Relaxed structures from a DFT study of In on Si's site at the 90° Shockley partial in Si (Fd-3m)

They can include metastable forms and reference structures, such as a clean host or a free molecule. Learned potentials proposed many of the starting structures, and made any amorphous part.

The defect in the dipole's cell (InSi575, charge -1), relaxed in r2SCAN:
576
Lattice="18.8433 -18.9121 -0.0004 21.0148 18.9121 -0.0003 0 0 15.3992" pbc="T T T"
Si 23.083 -12.991 0.045
Si 18.669 -12.202 0.042
Si 25.256 -12.157 0.035
Si 11.93 -9.848 0.035
Si 14.169 -9.048 0.002
Si 9.706 -5.786 0.05
Si 30.717 5.801 0.047
Si 26.254 9.062 0.002
Si 21.784 9.854 -0.001
Si 28.494 9.861 0.036
Si 15.163 12.175 0.047
Si 21.752 12.214 0.044
Si 17.341 13.002 0.046
Si 21.006 -16.151 0.107
Si 16.552 -15.35 0.097
Si 16.455 -12.99 0.052
Si 7.475 -6.653 0.056
Si 9.696 -3.37 0.071
Si 31.763 -2.886 0.143
Si 5.068 -2.746 0.113
Si 35.357 2.755 0.113
Si 8.647 2.895 0.128
Si 30.726 3.388 0.067
Si 4.339 3.569 0.104
Si 32.948 6.666 0.054
Si 23.967 13.002 0.053
Si 17.263 15.356 0.098
Si 23.872 15.361 0.099
Si 19.434 16.164 0.102
Si 37.947 -0.393 0.197
Si 2.48 0.404 0.2
Si 4.738 -0.391 0.265
Si 35.688 0.399 0.267
Si 31.321 -0.605 0.537
Si 9.09 0.618 0.534
Si 29.035 -0.574 1.372
Si 11.36 0.627 1.422
Si 28.57 -2.825 1.638
Si 15.746 -0.398 1.686
Si 22.42 -0.386 1.746
Si 18.008 0.394 1.747
Si 24.684 0.406 1.684
Si 30.744 -6.832 1.848
Si 26.38 -5.914 1.84
Si 26.399 -3.571 1.759
Si 13.149 -3.474 1.823
Si 19.903 -3.54 1.822
Si 15.449 -2.743 1.815
Si 22.139 -2.735 1.81
Si 18.287 2.744 1.81
Si 24.976 2.752 1.813
Si 11.777 2.908 1.782
Si 27.276 3.487 1.821
Si 13.992 3.591 1.799
Si 20.524 3.55 1.822
Si 14.055 5.929 1.839
Si 11.92 9.776 1.838
Si 15.295 -9.838 1.931
Si 21.948 -9.843 1.914
Si 28.522 -9.799 1.862
Si 17.527 -9.055 1.917
Si 24.143 -9.036 1.904
Si 17.562 -6.692 1.873
Si 24.174 -6.689 1.86
Si 13.085 -5.854 1.879
Si 19.795 -5.9 1.863
Si 20.631 5.91 1.864
Si 27.337 5.867 1.879
Si 16.259 6.704 1.862
Si 22.864 6.703 1.874
Si 9.686 6.797 1.856
Si 16.279 9.048 1.907
Si 22.897 9.066 1.918
Si 18.475 9.856 1.918
Si 25.128 9.852 1.931
Si 17.691 -16.143 2.031
Si 19.888 -15.35 2.023
Si 13.09 -13.017 1.985
Si 19.785 -12.994 1.973
Si 15.317 -12.209 1.971
Si 21.982 -12.198 1.963
Si 10.814 -9.024 1.961
Si 10.828 -6.619 1.962
Si 32.905 -5.971 1.977
Si 6.317 -5.884 1.986
Si 6.245 -3.512 2.025
Si 35.002 -2.762 2.022
Si 8.466 -2.648 2.032
Si 31.955 2.655 2.028
Si 5.437 2.767 2.04
Si 34.175 3.522 2.023
Si 7.566 3.659 2.04
Si 7.507 5.989 1.966
Si 29.596 6.631 1.962
Si 29.609 9.036 1.961
Si 18.438 12.21 1.967
Si 25.105 12.222 1.971
Si 20.636 13.005 1.975
Si 20.534 15.36 2.026
Si 22.731 16.153 2.031
Si 32.869 -3.632 2.051
Si 1.407 -0.4 2.118
Si 39.013 0.409 2.118
Si 34.615 -0.419 2.21
Si 5.804 0.421 2.214
Si 8.085 -0.311 2.394
Si 32.335 0.316 2.399
Si 12.375 -0.305 3.417
Si 28.057 0.306 3.412
Si 25.762 -0.395 3.585
Si 14.67 0.402 3.586
In 29.649 -3.759 3.693
Si 16.553 -3.54 3.746
Si 23.214 -3.527 3.738
Si 18.813 -2.751 3.742
Si 25.44 -2.739 3.709
Si 12.025 -2.647 3.739
Si 19.086 -0.4 3.678
Si 21.342 0.408 3.677
Si 15 2.745 3.715
Si 28.398 2.65 3.738
Si 21.612 2.76 3.742
Si 17.221 3.539 3.739
Si 23.874 3.549 3.745
Si 10.774 3.758 3.733
Si 18.641 -9.841 3.847
Si 25.21 -9.849 3.834
Si 27.397 -9.074 3.787
Si 20.855 -9.047 3.835
Si 27.416 -6.764 3.767
Si 14.199 -6.667 3.808
Si 20.891 -6.688 3.792
Si 29.65 -6.228 3.777
Si 16.454 -5.903 3.793
Si 23.106 -5.884 3.781
Si 17.324 5.896 3.782
Si 23.971 5.913 3.793
Si 10.78 6.063 3.77
Si 13.001 6.737 3.769
Si 19.538 6.701 3.793
Si 26.225 6.681 3.807
Si 13.001 9.056 3.79
Si 19.569 9.06 3.837
Si 15.196 9.837 3.836
Si 21.784 9.853 3.848
Si 16.55 -15.35 3.948
Si 16.455 -12.989 3.902
Si 23.074 -13.003 3.895
Si 18.67 -12.202 3.892
Si 25.244 -12.175 3.885
Si 11.93 -9.849 3.885
Si 14.169 -9.048 3.851
Si 7.474 -6.653 3.905
Si 9.705 -5.786 3.899
Si 9.696 -3.37 3.919
Si 30.728 3.379 3.92
Si 30.717 5.795 3.899
Si 32.948 6.665 3.904
Si 26.254 9.061 3.851
Si 28.494 9.86 3.885
Si 15.165 12.172 3.889
Si 21.752 12.213 3.893
Si 17.338 13.004 3.898
Si 23.967 13.001 3.902
Si 23.871 15.361 3.948
Si 21.001 -16.157 3.957
Si 31.941 -2.794 4.016
Si 5.067 -2.747 3.963
Si 37.94 -0.394 4.049
Si 2.478 0.4 4.05
Si 35.353 2.756 3.962
Si 8.647 2.896 3.978
Si 4.333 3.56 3.954
Si 17.237 15.357 3.957
Si 19.415 16.16 3.958
Si 4.737 -0.392 4.115
Si 35.68 0.398 4.113
Si 31.353 -0.583 4.403
Si 9.09 0.618 4.384
Si 29.064 -0.593 5.295
Si 11.36 0.627 5.271
Si 15.746 -0.398 5.535
Si 24.683 0.404 5.534
Si 22.42 -0.386 5.596
Si 18.008 0.394 5.596
Si 11.777 2.908 5.631
Si 13.992 3.591 5.648
Si 28.521 -9.799 5.709
Si 30.747 -6.831 5.724
Si 17.563 -6.691 5.722
Si 24.177 -6.688 5.71
Si 13.085 -5.854 5.728
Si 19.796 -5.899 5.712
Si 26.383 -5.912 5.683
Si 26.432 -3.567 5.662
Si 13.149 -3.474 5.671
Si 19.903 -3.54 5.669
Si 15.449 -2.743 5.664
Si 22.139 -2.736 5.658
Si 18.287 2.744 5.659
Si 24.977 2.751 5.664
Si 27.278 3.487 5.671
Si 20.524 3.551 5.67
Si 14.055 5.929 5.689
Si 20.631 5.91 5.713
Si 27.337 5.866 5.727
Si 16.259 6.704 5.712
Si 22.864 6.703 5.722
Si 9.685 6.798 5.708
Si 11.918 9.777 5.736
Si 13.093 -13.012 5.835
Si 19.785 -12.994 5.823
Si 15.319 -12.206 5.821
Si 21.983 -12.198 5.813
Si 15.296 -9.836 5.781
Si 21.949 -9.842 5.766
Si 17.528 -9.053 5.767
Si 10.814 -9.024 5.811
Si 24.144 -9.035 5.753
Si 10.828 -6.619 5.811
Si 32.912 -5.978 5.819
Si 6.317 -5.884 5.835
Si 28.604 -2.821 5.762
Si 7.507 5.989 5.816
Si 29.596 6.632 5.811
Si 16.279 9.048 5.756
Si 29.609 9.036 5.811
Si 22.897 9.066 5.767
Si 18.476 9.856 5.768
Si 25.128 9.852 5.78
Si 18.439 12.21 5.816
Si 25.105 12.222 5.82
Si 20.637 13.005 5.825
Si 17.691 -16.143 5.881
Si 19.888 -15.35 5.873
Si 32.901 -3.644 5.919
Si 6.245 -3.512 5.874
Si 35.02 -2.761 5.921
Si 8.465 -2.648 5.88
Si 31.959 2.676 5.891
Si 5.437 2.767 5.889
Si 34.181 3.53 5.876
Si 7.566 3.658 5.891
Si 20.535 15.361 5.875
Si 22.731 16.153 5.881
Si 1.407 -0.4 5.968
Si 39.013 0.409 5.967
Si 34.621 -0.413 6.068
Si 5.804 0.421 6.063
Si 8.085 -0.311 6.243
Si 32.349 0.35 6.258
Si 12.374 -0.305 7.266
Si 28.046 0.343 7.263
Si 25.757 -0.394 7.436
Si 14.669 0.402 7.435
Si 19.084 -0.4 7.527
Si 21.34 0.409 7.526
Si 27.425 -9.046 7.637
Si 20.887 -6.69 7.642
Si 27.428 -6.725 7.615
Si 29.647 -6.045 7.616
Si 16.454 -5.903 7.642
Si 23.1 -5.885 7.629
Si 29.649 -3.736 7.613
Si 16.552 -3.541 7.594
Si 23.185 -3.528 7.599
Si 18.812 -2.751 7.59
Si 25.4 -2.738 7.565
Si 12.024 -2.647 7.588
Si 14.999 2.745 7.565
Si 28.392 2.677 7.602
Si 21.611 2.76 7.591
Si 17.221 3.539 7.588
Si 23.872 3.55 7.593
Si 10.774 3.755 7.583
Si 17.324 5.896 7.632
Si 23.971 5.913 7.642
Si 10.781 6.059 7.621
Si 13.006 6.719 7.629
Si 19.538 6.701 7.642
Si 23.084 -12.991 7.744
Si 18.67 -12.201 7.742
Si 25.256 -12.157 7.734
Si 11.93 -9.846 7.735
Si 18.639 -9.842 7.697
Si 25.229 -9.822 7.682
Si 14.169 -9.047 7.701
Si 20.853 -9.048 7.685
Si 14.199 -6.667 7.658
Si 9.706 -5.786 7.748
Si 26.225 6.682 7.656
Si 13.012 9.032 7.654
Si 19.57 9.06 7.687
Si 26.254 9.062 7.7
Si 15.2 9.834 7.689
Si 21.785 9.854 7.697
Si 28.494 9.861 7.734
Si 15.168 12.171 7.736
Si 21.753 12.214 7.743
Si 21.006 -16.151 7.806
Si 16.554 -15.348 7.799
Si 16.456 -12.988 7.752
Si 7.475 -6.653 7.754
Si 9.696 -3.37 7.768
Si 31.781 -2.883 7.834
Si 5.068 -2.746 7.812
Si 35.358 2.759 7.814
Si 8.647 2.895 7.828
Si 30.724 3.394 7.776
Si 4.339 3.569 7.803
Si 30.716 5.805 7.752
Si 32.949 6.668 7.755
Si 17.344 13.002 7.751
Si 23.968 13.003 7.751
Si 17.273 15.356 7.825
Si 23.871 15.362 7.797
Si 19.441 16.164 7.82
Si 37.948 -0.393 7.903
Si 2.48 0.404 7.899
Si 4.738 -0.391 7.965
Si 35.69 0.403 7.966
Si 31.336 -0.603 8.233
Si 9.091 0.618 8.233
Si 29.06 -0.612 9.108
Si 11.361 0.625 9.121
Si 15.745 -0.401 9.383
Si 22.412 -0.384 9.447
Si 18.006 0.394 9.444
Si 24.676 0.408 9.382
Si 26.374 -5.919 9.536
Si 26.433 -3.579 9.49
Si 13.146 -3.474 9.52
Si 19.889 -3.54 9.524
Si 28.652 -2.896 9.497
Si 15.446 -2.745 9.511
Si 22.12 -2.732 9.514
Si 18.287 2.744 9.508
Si 24.972 2.755 9.514
Si 11.777 2.906 9.482
Si 27.269 3.503 9.526
Si 13.995 3.584 9.502
Si 20.522 3.551 9.519
Si 14.059 5.919 9.546
Si 15.294 -9.838 9.631
Si 21.949 -9.842 9.615
Si 28.522 -9.796 9.56
Si 17.526 -9.055 9.617
Si 24.145 -9.034 9.603
Si 30.737 -6.786 9.554
Si 17.56 -6.692 9.573
Si 24.168 -6.69 9.56
Si 13.085 -5.854 9.578
Si 19.792 -5.9 9.562
Si 20.631 5.911 9.562
Si 27.333 5.879 9.582
Si 16.261 6.701 9.564
Si 22.863 6.705 9.571
Si 9.688 6.799 9.557
Si 16.283 9.047 9.608
Si 22.897 9.068 9.616
Si 11.908 9.807 9.562
Si 18.479 9.854 9.619
Si 25.128 9.856 9.628
Si 17.695 -16.141 9.731
Si 19.892 -15.348 9.723
Si 13.09 -13.016 9.685
Si 19.787 -12.992 9.673
Si 15.317 -12.209 9.671
Si 21.984 -12.196 9.663
Si 10.814 -9.022 9.661
Si 10.827 -6.618 9.662
Si 32.916 -5.979 9.668
Si 6.318 -5.883 9.684
Si 32.86 -3.645 9.747
Si 6.247 -3.511 9.723
Si 34.992 -2.758 9.745
Si 8.467 -2.647 9.73
Si 31.957 2.661 9.732
Si 5.439 2.77 9.739
Si 34.178 3.524 9.725
Si 7.568 3.662 9.74
Si 7.509 5.994 9.666
Si 29.594 6.638 9.663
Si 29.608 9.04 9.662
Si 18.442 12.208 9.668
Si 25.105 12.225 9.669
Si 20.64 13.005 9.676
Si 20.549 15.361 9.734
Si 22.742 16.155 9.736
Si 1.413 -0.398 9.82
Si 39.018 0.411 9.82
Si 34.62 -0.41 9.914
Si 5.806 0.423 9.912
Si 8.086 -0.31 10.093
Si 32.337 0.322 10.096
Si 12.375 -0.307 11.116
Si 28.048 0.321 11.103
Si 25.753 -0.393 11.281
Si 14.671 0.396 11.286
Si 29.651 -3.743 11.426
Si 16.541 -3.541 11.444
Si 23.198 -3.526 11.435
Si 18.797 -2.75 11.439
Si 25.423 -2.738 11.407
Si 12.025 -2.648 11.439
Si 19.078 -0.399 11.377
Si 21.334 0.412 11.375
Si 15.004 2.735 11.415
Si 28.394 2.665 11.435
Si 21.607 2.763 11.441
Si 17.223 3.537 11.439
Si 23.868 3.555 11.443
Si 10.775 3.757 11.432
Si 18.639 -9.841 11.547
Si 25.228 -9.821 11.533
Si 20.854 -9.047 11.535
Si 27.426 -9.045 11.488
Si 14.197 -6.668 11.508
Si 20.885 -6.688 11.491
Si 27.427 -6.724 11.466
Si 29.648 -6.05 11.472
Si 16.451 -5.904 11.492
Si 23.1 -5.884 11.479
Si 17.327 5.894 11.482
Si 23.968 5.918 11.492
Si 10.781 6.062 11.47
Si 13.002 6.736 11.469
Si 19.541 6.699 11.493
Si 26.218 6.697 11.505
Si 13.003 9.058 11.49
Si 19.573 9.057 11.537
Si 26.251 9.072 11.55
Si 15.199 9.837 11.537
Si 21.787 9.853 11.548
Si 16.554 -15.349 11.648
Si 16.456 -12.989 11.601
Si 23.085 -12.989 11.594
Si 18.671 -12.201 11.591
Si 25.257 -12.155 11.585
Si 11.929 -9.848 11.585
Si 14.168 -9.049 11.551
Si 7.474 -6.65 11.605
Si 9.706 -5.785 11.599
Si 9.696 -3.37 11.619
Si 30.726 3.384 11.62
Si 30.716 5.8 11.599
Si 32.947 6.665 11.604
Si 28.493 9.865 11.585
Si 15.166 12.172 11.59
Si 21.755 12.213 11.594
Si 17.341 13.003 11.598
Si 23.97 13.002 11.602
Si 23.881 15.362 11.649
Si 21.008 -16.15 11.656
Si 31.779 -2.886 11.687
Si 5.075 -2.745 11.663
Si 37.945 -0.392 11.75
Si 2.484 0.406 11.749
Si 35.357 2.758 11.663
Si 8.648 2.897 11.678
Si 4.341 3.57 11.654
Si 17.243 15.356 11.66
Si 19.421 16.163 11.66
Si 4.741 -0.39 11.814
Si 35.686 0.402 11.816
Si 31.334 -0.605 12.087
Si 9.09 0.619 12.083
Si 29.058 -0.608 12.96
Si 11.361 0.626 12.97
Si 15.745 -0.401 13.237
Si 24.673 0.411 13.229
Si 26.43 -3.579 13.342
Si 28.649 -2.897 13.304
Si 22.115 -2.732 13.346
Si 22.41 -0.383 13.291
Si 18.006 0.394 13.298
Si 11.778 2.907 13.33
Si 13.995 3.584 13.344
Si 28.522 -9.796 13.411
Si 30.735 -6.786 13.415
Si 17.559 -6.693 13.422
Si 24.167 -6.69 13.409
Si 13.085 -5.854 13.429
Si 19.791 -5.9 13.411
Si 26.372 -5.919 13.387
Si 13.147 -3.474 13.373
Si 19.885 -3.54 13.363
Si 15.447 -2.745 13.367
Si 18.287 2.743 13.361
Si 24.971 2.758 13.36
Si 27.267 3.509 13.359
Si 20.523 3.551 13.372
Si 14.06 5.919 13.381
Si 20.631 5.91 13.414
Si 27.332 5.883 13.42
Si 16.261 6.703 13.411
Si 22.863 6.704 13.424
Si 9.688 6.799 13.407
Si 11.907 9.807 13.412
Si 13.09 -13.017 13.535
Si 19.787 -12.992 13.522
Si 15.317 -12.21 13.52
Si 21.984 -12.196 13.513
Si 15.294 -9.839 13.48
Si 21.949 -9.842 13.465
Si 17.525 -9.055 13.466
Si 10.814 -9.023 13.511
Si 24.145 -9.034 13.454
Si 10.827 -6.619 13.512
Si 32.915 -5.978 13.522
Si 6.318 -5.883 13.536
Si 7.509 5.994 13.516
Si 29.594 6.636 13.51
Si 16.282 9.048 13.456
Si 29.609 9.039 13.51
Si 22.897 9.067 13.469
Si 18.479 9.854 13.466
Si 25.128 9.855 13.482
Si 18.441 12.208 13.515
Si 25.106 12.224 13.522
Si 20.639 13.005 13.524
Si 17.694 -16.142 13.58
Si 19.891 -15.348 13.573
Si 32.854 -3.645 13.606
Si 6.248 -3.511 13.576
Si 34.987 -2.759 13.594
Si 8.468 -2.647 13.582
Si 31.956 2.658 13.581
Si 5.439 2.77 13.589
Si 34.178 3.522 13.574
Si 7.568 3.662 13.59
Si 20.545 15.362 13.571
Si 22.739 16.155 13.578
Si 1.413 -0.398 13.666
Si 39.019 0.41 13.667
Si 34.619 -0.411 13.766
Si 5.806 0.424 13.764
Si 8.086 -0.31 13.943
Si 32.336 0.319 13.95
Si 28.036 0.364 14.932
Si 12.374 -0.306 14.966
Si 25.75 -0.389 15.126
Si 14.669 0.402 15.136
Si 29.636 -3.736 15.24
Si 25.384 -2.735 15.241
Si 19.085 -0.4 15.228
Si 21.341 0.408 15.227
Si 27.425 -9.047 15.339
Si 20.885 -6.69 15.341
Si 27.427 -6.726 15.317
Si 29.644 -6.045 15.329
Si 16.453 -5.903 15.343
Si 23.099 -5.885 15.33
Si 16.552 -3.541 15.297
Si 23.174 -3.527 15.269
Si 18.813 -2.752 15.292
Si 12.024 -2.647 15.29
Si 15 2.745 15.265
Si 28.389 2.69 15.269
Si 21.611 2.76 15.292
Si 17.221 3.539 15.289
Si 23.872 3.551 15.295
Si 10.774 3.755 15.281
Si 17.324 5.896 15.332
Si 23.97 5.914 15.343
Si 10.781 6.059 15.319
Si 13.007 6.718 15.308
Si 19.539 6.701 15.343
Si 13.013 9.031 15.323
Si 18.638 -9.842 15.396
Si 25.228 -9.823 15.384
Si 20.852 -9.048 15.384
Si 14.199 -6.668 15.358
Si 26.224 6.683 15.358
Si 19.57 9.059 15.388
Si 15.198 9.837 15.385
